Relaxed structures: P-4m2 InGaSb2(100) [zincblende (110)] on I-42d ZnSiAs2(110)

3 cells of InGaSb2(100) on 2 of ZnSiAs2(110), with [011] along [1-10]; the film is strained by +1.9% and −0.7% in the plane and −0.2% along its normal. The learned potential PET-MAD placed the film on the substrate, for up to three pairs of terminations. DFT then relaxed up to 6 Å on each side of the interface, with the rest of the substrate held and the rest of the film rigid, and the same atoms of each slab alone.

The interface (48 As, 15 Ga, 15 In, 30 Sb, 24 Si and 24 Zn atoms), relaxed in r2SCAN+rVV10:
156
Lattice="4.6433 6.4012 0 -8.8246 6.4012 0 0 0 57.6" pbc="T T F"
As -5.364 3.942 6.614
As 1.37 3.942 6.614
As -3.099 6.998 6.919
As 3.635 6.998 6.919
Zn -0.705 3.013 7.413
Si -5.171 6.024 7.436
Si 1.563 6.024 7.436
Zn -2.796 9.414 7.413
Zn -4.47 3.272 8.857
Zn 2.264 3.272 8.857
Si -8.789 6.389 8.945
Si -2.055 6.389 8.945
As -6.554 7.196 8.909
As 0.18 7.195 8.909
As -2.142 4.024 9.051
As -4.233 10.425 9.051
As -1.049 0.818 10.903
As -3.14 7.219 10.903
Si -1.048 3.183 10.964
As 1.19 3.961 10.98
Zn -5.44 6.41 10.968
Zn 1.294 6.41 10.968
Si -3.139 9.584 10.964
As -0.901 10.363 10.98
Zn 0 0 12.927
Si -4.412 3.201 12.927
Si 2.322 3.201 12.927
As -2.178 3.96 12.877
Zn -2.091 6.401 12.927
As -4.268 10.362 12.877
As -6.531 7.242 12.977
As 0.202 7.242 12.977
Zn -1.045 3.201 14.904
As -5.486 4.041 14.854
As 1.248 4.041 14.854
Si -5.458 6.401 14.904
Si 1.276 6.401 14.904
Zn -3.136 9.602 14.904
As -3.223 7.161 14.954
As 3.511 7.161 14.954
As -6.59 7.161 16.831
As 0.144 7.161 16.831
Si 0 0 16.881
Zn -4.412 3.201 16.881
Zn 2.322 3.201 16.881
As -2.119 4.041 16.931
Si -2.091 6.401 16.881
As -4.21 10.442 16.931
As -1.074 0.841 18.808
As -3.164 7.242 18.808
Si -1.045 3.201 18.858
As 1.189 3.96 18.908
Zn -5.458 6.401 18.858
Zn 1.276 6.401 18.858
Si -3.136 9.602 18.858
As -0.901 10.362 18.908
Zn 0 0 20.835
Si -4.412 3.201 20.835
Si 2.322 3.201 20.835
As -2.178 3.96 20.785
Zn -2.091 6.401 20.835
As -4.268 10.362 20.785
As -6.531 7.242 20.885
As 0.202 7.242 20.885
Zn -1.045 3.201 22.812
As -5.486 4.041 22.762
As 1.248 4.041 22.762
Si -5.458 6.401 22.812
Si 1.276 6.401 22.812
Zn -3.136 9.602 22.812
As -3.223 7.161 22.862
As 3.511 7.161 22.862
As -6.628 7.206 24.722
Zn 0.275 9.564 24.749
Zn 2.267 3.245 24.824
Si -2.05 6.353 24.753
Si 4.62 6.405 24.802
As 0.182 7.131 24.77
As -4.265 10.451 24.787
As -2.076 3.989 24.891
As -3.179 7.22 26.582
Zn -5.477 6.404 26.692
Si -3.148 9.571 26.651
As -0.956 10.388 26.661
As -1.015 0.787 26.829
Si -0.986 3.156 26.848
As 1.204 4.033 26.905
Zn 1.25 6.487 26.916
As -2.372 4.077 28.605
Zn -2.217 6.58 28.706
Si -6.332 9.507 28.653
Si -0.046 9.734 28.704
As -4.036 10.13 28.721
Zn -4.004 12.58 28.748
As -6.374 7.195 28.81
As 0.048 7.384 28.875
Sb -4.168 7.022 30.409
Ga 2.342 3.759 30.943
Ga -4.86 4.546 30.861
Sb 3.421 6.101 30.958
Ga 1.165 7.353 31.036
Sb -2.478 3.393 31.162
In -2.951 8.192 32.819
Sb -1.75 10.782 33.008
Sb 1.458 2.545 33.111
In -8.417 6.31 33.138
Sb -0.368 6.905 33.124
In -0.803 4.166 33.254
Sb -2.703 3.462 35.23
Ga -4.909 4.991 35.204
Sb 3.327 5.654 35.266
Ga 1.178 7.283 35.276
Sb -4.171 7.613 35.277
Ga -6.113 9.43 35.373
Sb 1.183 2.456 37.485
In -1.123 4.049 37.488
Sb -6.248 4.59 37.485
Sb -0.211 6.724 37.485
In -2.517 8.316 37.488
In -3.911 12.584 37.488
Sb -2.738 3.443 39.704
Ga -4.836 5.099 39.703
Sb 3.299 5.577 39.704
Ga 1.201 7.233 39.703
Sb -4.131 7.71 39.704
Ga -6.229 9.367 39.703
Sb 1.183 2.456 41.92
In -1.123 4.049 41.922
Sb -6.248 4.59 41.92
Sb -0.211 6.724 41.92
In -2.517 8.316 41.922
In -3.911 12.584 41.922
Sb -2.738 3.443 44.139
Ga -4.836 5.099 44.138
Sb 3.299 5.577 44.139
Ga 1.201 7.233 44.138
Sb -4.131 7.71 44.139
Ga -6.229 9.367 44.138
Sb 1.183 2.456 46.355
In -1.123 4.049 46.357
Sb -6.248 4.59 46.355
Sb -0.211 6.724 46.355
In -2.517 8.316 46.357
In -3.911 12.584 46.357
Sb -2.78 3.424 48.571
Ga -4.882 5.078 48.624
Sb 3.257 5.557 48.571
Ga 1.155 7.212 48.624
Sb -4.173 7.691 48.571
Ga -6.276 9.346 48.624
In -0.699 4.202 50.245
In -8.13 6.336 50.245
In -2.093 8.47 50.245
Sb 1.382 2.526 50.995
Sb -6.049 4.66 50.995
Sb -0.012 6.794 50.995

The strained slab of P-4m2 InGaSb2(100) [zincblende (110)] alone (15 Ga, 15 In and 30 Sb atoms), relaxed in r2SCAN+rVV10:
60
Lattice="4.6433 6.4012 0 -8.8246 6.4012 0 0 0 33.6" pbc="T T F"
Sb -2.566 3.479 6.563
Sb 3.471 5.614 6.563
Sb -3.962 7.746 6.565
Ga -4.377 5.238 7.427
Ga 1.66 7.374 7.427
Ga -5.771 9.508 7.427
In -1.142 4.036 8.966
In -2.536 8.304 8.967
In -3.93 12.572 8.967
Sb 1.174 2.447 9.166
Sb -6.258 4.581 9.167
Sb -0.22 6.714 9.167
Sb -2.695 3.457 11.274
Sb 3.342 5.591 11.275
Sb -4.089 7.725 11.275
Ga -4.805 5.11 11.351
Ga 1.232 7.244 11.351
Ga -6.199 9.378 11.351
Sb 1.193 2.464 13.531
In -1.113 4.056 13.533
Sb -6.238 4.598 13.531
Sb -0.201 6.731 13.531
In -2.507 8.324 13.533
In -3.901 12.591 13.533
Sb -2.727 3.45 15.75
Ga -4.826 5.107 15.749
Sb 3.31 5.584 15.75
Ga 1.211 7.241 15.749
Sb -4.121 7.718 15.75
Ga -6.219 9.374 15.749
Sb 1.193 2.464 17.965
In -1.113 4.056 17.968
Sb -6.238 4.598 17.965
Sb -0.201 6.731 17.965
In -2.507 8.324 17.968
In -3.901 12.591 17.968
Sb -2.727 3.45 20.184
Ga -4.826 5.107 20.183
Sb 3.31 5.584 20.184
Ga 1.211 7.241 20.183
Sb -4.121 7.718 20.184
Ga -6.219 9.374 20.183
Sb 1.193 2.464 22.4
In -1.113 4.056 22.402
Sb -6.238 4.598 22.4
Sb -0.201 6.731 22.4
In -2.507 8.324 22.402
In -3.901 12.591 22.402
Sb -2.769 3.431 24.617
Sb 3.267 5.565 24.617
Sb -4.163 7.699 24.617
Ga -4.872 5.086 24.67
Ga 1.165 7.22 24.67
Ga -6.266 9.353 24.67
In -0.689 4.21 26.291
In -8.12 6.344 26.291
In -2.083 8.477 26.291
Sb 1.392 2.534 27.041
Sb -6.039 4.667 27.041
Sb -0.002 6.801 27.041

The interface (48 As, 15 Ga, 15 In, 30 Sb, 24 Si and 24 Zn atoms), relaxed in r2SCAN+rVV10:
156
Lattice="4.6433 6.4012 0 -8.8246 6.4012 0 0 0 60.48" pbc="T T F"
As -5.364 3.942 7.936
As 1.37 3.942 7.936
As -3.099 6.998 8.24
As 3.635 6.998 8.24
Zn -0.705 3.013 8.735
Zn -2.796 9.414 8.735
Si -5.171 6.024 8.757
Si 1.563 6.024 8.757
Zn -4.47 3.272 10.179
Zn 2.264 3.272 10.179
As -6.554 7.196 10.231
As 0.18 7.195 10.231
Si -8.789 6.389 10.267
Si -2.055 6.389 10.267
As -2.142 4.024 10.373
As -4.233 10.425 10.373
As -1.049 0.818 12.225
As -3.14 7.219 12.225
Si -1.048 3.183 12.286
As 1.19 3.961 12.302
Zn -5.44 6.41 12.29
Zn 1.294 6.41 12.29
Si -3.139 9.584 12.286
As -0.901 10.363 12.302
Zn 0 0 14.249
Si -4.412 3.201 14.249
Si 2.322 3.201 14.249
As -2.178 3.96 14.199
Zn -2.091 6.401 14.249
As -4.268 10.362 14.199
As -6.531 7.242 14.299
As 0.202 7.242 14.299
Zn -1.045 3.201 16.226
As -5.486 4.041 16.176
As 1.248 4.041 16.176
Si -5.458 6.401 16.226
Si 1.276 6.401 16.226
Zn -3.136 9.602 16.226
As -3.223 7.161 16.276
As 3.511 7.161 16.276
Si 0 0 18.203
Zn -4.412 3.201 18.203
Zn 2.322 3.201 18.203
Si -2.091 6.401 18.203
As -6.59 7.161 18.153
As 0.144 7.161 18.153
As -2.119 4.041 18.253
As -4.21 10.442 18.253
As -1.074 0.841 20.13
As -3.164 7.242 20.13
Si -1.045 3.201 20.18
As 1.189 3.96 20.23
Zn -5.458 6.401 20.18
Zn 1.276 6.401 20.18
Si -3.136 9.602 20.18
As -0.901 10.362 20.23
As -2.178 3.96 22.107
As -4.268 10.362 22.107
Zn 0 0 22.157
Si -4.412 3.201 22.157
Si 2.322 3.201 22.157
Zn -2.091 6.401 22.157
As -6.531 7.242 22.207
As 0.202 7.242 22.207
Zn -1.045 3.201 24.134
As -5.486 4.041 24.084
As 1.248 4.041 24.084
Si -5.458 6.401 24.134
Si 1.276 6.401 24.134
Zn -3.136 9.602 24.134
As -3.223 7.161 24.184
As 3.511 7.161 24.184
As 0.095 7.192 26.034
Zn -6.39 9.517 25.989
As -2.215 4.069 26.102
Si -8.764 6.393 26.094
Si -2.137 6.426 26.147
As -6.508 7.102 26.117
Zn 0.142 9.627 26.154
As -4.142 10.431 26.216
As -1.079 0.865 27.928
Si -1.031 3.234 27.933
As 1.189 3.915 27.869
Zn 1.362 6.314 27.877
As -3.114 7.239 28.198
Si -3.18 9.616 28.239
Zn -5.406 6.357 28.257
As -0.898 10.336 28.267
Si 1.951 3.141 29.917
As -1.975 4.008 29.931
Si -4.184 3.062 30.033
As 0.61 7.101 30.004
Zn -1.779 6.446 30.143
Zn 4.337 6.436 30.1
As -4.611 10.365 30.092
As -6.803 7.176 30.168
In 0.015 3.364 31.782
Sb 2.393 7.331 32.047
Sb -2.176 7.471 32.51
In -4.319 9.19 32.486
In 0.028 9.266 32.542
Sb -6.75 7.753 32.747
Sb -0.096 4.485 34.413
Ga 2.159 5.946 34.379
Sb -4.344 11.006 34.573
Sb -4.448 4.55 34.706
Ga -6.687 5.945 34.666
Ga -2.229 6.038 34.678
In -0.128 2.778 36.694
Sb 2.289 7.415 36.675
In -4.439 9.224 36.736
Sb -6.689 7.52 36.796
Sb -2.206 7.531 36.834
In 0.101 9.132 36.818
Sb -4.507 4.502 38.971
Sb -0.018 4.502 38.971
Ga -6.733 5.982 38.97
Ga -2.244 5.982 38.97
Ga 2.245 5.982 38.97
Sb -4.353 10.903 38.971
In -0.093 2.779 41.189
Sb -6.687 7.483 41.187
Sb -2.198 7.483 41.187
Sb 2.291 7.483 41.187
In -4.428 9.181 41.189
In 0.061 9.181 41.189
Sb -4.507 4.502 43.406
Sb -0.018 4.502 43.406
Ga -6.733 5.982 43.405
Ga -2.244 5.982 43.405
Ga 2.245 5.982 43.405
Sb -4.353 10.903 43.406
In -0.093 2.779 45.624
Sb -6.687 7.483 45.621
Sb -2.198 7.483 45.621
Sb 2.291 7.483 45.621
In -4.428 9.181 45.624
In 0.061 9.181 45.624
Sb -4.507 4.502 47.84
Sb -0.018 4.502 47.84
Ga -6.733 5.982 47.839
Ga -2.244 5.982 47.839
Ga 2.245 5.982 47.839
Sb -4.353 10.903 47.84
Sb -6.697 7.54 50.002
Sb -2.208 7.54 50.002
Sb 2.281 7.54 50.002
In -0.1 2.855 50.159
In -4.436 9.256 50.159
In 0.054 9.257 50.159
Ga -6.741 5.549 51.724
Ga -2.252 5.549 51.724
Ga 2.238 5.549 51.724
Sb -4.503 4.365 52.574
Sb -0.014 4.365 52.574
Sb -4.349 10.766 52.574

The strained slab of P-4m2 InGaSb2(100) [zincblende (110)] alone (15 Ga, 15 In and 30 Sb atoms), relaxed in r2SCAN+rVV10:
60
Lattice="4.6433 6.4012 0 -8.8246 6.4012 0 0 0 33.6" pbc="T T F"
Sb -6.665 7.253 6.583
Sb -2.176 7.253 6.584
Sb 2.313 7.253 6.584
In -0.08 2.334 7.304
In -4.416 8.735 7.305
In 0.074 8.735 7.305
Ga -6.706 6.032 8.948
Ga -2.217 6.031 8.949
Ga 2.273 6.031 8.948
Sb -4.479 4.541 8.992
Sb 0.01 4.541 8.991
Sb -4.325 10.942 8.992
In -0.077 2.785 11.209
Sb -6.673 7.472 11.207
Sb -2.184 7.472 11.207
Sb 2.306 7.472 11.207
In -4.412 9.186 11.209
In 0.077 9.186 11.209
Sb -4.482 4.504 13.425
Sb 0.007 4.504 13.425
Ga -6.708 5.984 13.425
Ga -2.219 5.984 13.425
Ga 2.271 5.984 13.425
Sb -4.328 10.905 13.425
In -0.067 2.781 15.643
Sb -6.662 7.485 15.641
Sb -2.173 7.485 15.641
Sb 2.316 7.485 15.641
In -4.403 9.183 15.643
In 0.087 9.183 15.643
Sb -4.482 4.504 17.86
Sb 0.007 4.504 17.86
Ga -6.708 5.984 17.859
Ga -2.219 5.984 17.859
Ga 2.271 5.984 17.859
Sb -4.328 10.905 17.86
In -0.067 2.781 20.078
Sb -6.662 7.485 20.076
Sb -2.173 7.485 20.076
Sb 2.316 7.485 20.076
In -4.403 9.183 20.078
In 0.087 9.183 20.078
Sb -4.482 4.504 22.295
Sb 0.007 4.504 22.295
Ga -6.708 5.984 22.294
Ga -2.219 5.984 22.294
Ga 2.271 5.984 22.294
Sb -4.328 10.905 22.295
Sb -6.672 7.542 24.457
Sb -2.183 7.542 24.457
Sb 2.307 7.542 24.457
In -0.075 2.857 24.614
In -4.411 9.259 24.614
In 0.079 9.259 24.614
Ga -6.716 5.551 26.179
Ga -2.226 5.551 26.179
Ga 2.263 5.551 26.179
Sb -4.478 4.367 27.028
Sb 0.011 4.367 27.028
Sb -4.324 10.768 27.028
